Relaxed structures: Fm-3m HoTe(100) on C2/m Ga2O3(100)

2 cells of HoTe(100) on 2 of Ga2O3(100), with [010] along [001]; the film is strained by −0.1% and −4.6% in the plane and +0.6% along its normal. The learned potential PET-MAD placed the film on the substrate, for up to three pairs of terminations. DFT then relaxed up to 6 Å on each side of the interface, with the rest of the substrate held and the rest of the film rigid, and the same atoms of each slab alone.

The interface (32 Ga, 8 Ho, 48 O and 8 Te atoms), relaxed in r2SCAN+rVV10:
96
Lattice="0 5.807 0 -6.0793 0 0 0 0 50.4" pbc="T T F"
O -4.562 1.219 7.638
O -1.522 1.219 7.638
O -4.56 4.522 7.656
O -1.52 4.522 7.656
Ga -3.042 5.777 7.915
Ga -0.002 5.777 7.915
Ga -4.56 2.866 8.515
Ga -1.52 2.866 8.515
O -3.04 2.854 9.577
O 0 2.854 9.577
O -3.04 5.8 9.806
O 0 5.8 9.806
Ga -4.559 5.769 10.82
Ga -1.52 5.769 10.82
Ga -3.042 2.958 11.526
Ga -0.002 2.958 11.526
O -4.561 1.573 11.73
O -1.521 1.573 11.73
O -4.561 4.153 11.661
O -1.522 4.153 11.661
O -3.04 2.749 13.55
O 0 2.749 13.55
O -3.04 0.141 13.638
O 0 0.141 13.638
Ga -4.559 1.353 13.717
Ga -1.52 1.353 13.717
Ga -3.04 4.341 14.525
Ga 0 4.341 14.525
O -4.559 1.485 15.648
O -1.52 1.485 15.648
O -4.559 4.299 15.564
O -1.52 4.299 15.564
Ga -3.04 1.442 16.687
Ga 0 1.442 16.687
Ga -4.559 4.431 17.494
Ga -1.52 4.431 17.494
O -3.04 5.643 17.574
O 0 5.643 17.574
O -3.04 3.035 17.662
O 0 3.035 17.662
O -4.559 4.206 19.491
O -1.52 4.206 19.491
O -4.559 1.599 19.579
O -1.52 1.599 19.579
Ga -3.04 2.811 19.659
Ga 0 2.811 19.659
Ga -4.559 5.799 20.467
Ga -1.52 5.799 20.467
O -3.04 5.756 21.505
O 0 5.756 21.505
O -3.04 2.943 21.589
O 0 2.943 21.589
Ga -4.559 2.9 22.628
Ga -1.52 2.9 22.628
Ga -3.04 0.081 23.436
Ga 0 0.081 23.436
O -4.559 1.293 23.516
O -1.52 1.293 23.516
O -4.559 4.492 23.604
O -1.52 4.492 23.604
O -3.039 5.66 25.432
O 0.001 5.668 25.436
O -6.079 3.087 25.506
O -3.039 3.08 25.52
Ga -4.559 4.281 25.614
Ga -1.519 4.281 25.614
Ga -6.078 1.476 26.347
Ga -3.039 1.458 26.35
O -4.56 1.434 27.378
O -1.518 1.434 27.378
O -4.559 4.381 27.577
O -1.518 4.381 27.578
Ga -6.078 4.383 28.633
Ga -3.038 4.352 28.63
Ga -4.558 1.458 29.265
Ga -1.518 1.457 29.265
O -3.039 0.226 29.436
O -6.078 2.692 29.417
O -3.037 2.752 29.642
O -6.077 0.168 29.663
Te -6.053 2.919 32.443
Te -3.012 5.798 32.448
Ho -6.051 0.014 32.959
Ho -3.013 2.897 32.967
Ho -3.008 0.006 35.486
Ho -6.046 2.902 35.483
Te -3.006 2.909 36.036
Te -6.047 5.806 36.032
Te -3.006 0.002 38.714
Te -6.045 2.906 38.714
Ho -6.044 0.001 39.534
Ho -3.004 2.904 39.534
Ho -3.008 0.003 41.777
Ho -6.048 2.906 41.777
Te -6.046 0.004 42.647
Te -3.006 2.908 42.647

The strained slab of Fm-3m HoTe(100) alone (8 Ho and 8 Te atoms), relaxed in r2SCAN+rVV10:
16
Lattice="0 5.807 0 -6.0793 0 0 0 0 24" pbc="T T F"
Te -6.045 2.902 6.86
Te -2.999 5.805 6.86
Ho -3.006 2.901 7.652
Ho -6.038 5.806 7.652
Ho -6.037 2.901 9.962
Ho -3.005 5.806 9.962
Te -2.998 2.902 10.668
Te -6.044 5.805 10.668
Te -3.002 0.004 13.277
Te -6.041 2.907 13.277
Ho -6.04 0.002 14.097
Ho -3 2.906 14.097
Ho -3.004 0.004 16.34
Ho -6.044 2.908 16.34
Te -6.042 0.006 17.21
Te -3.002 2.909 17.21
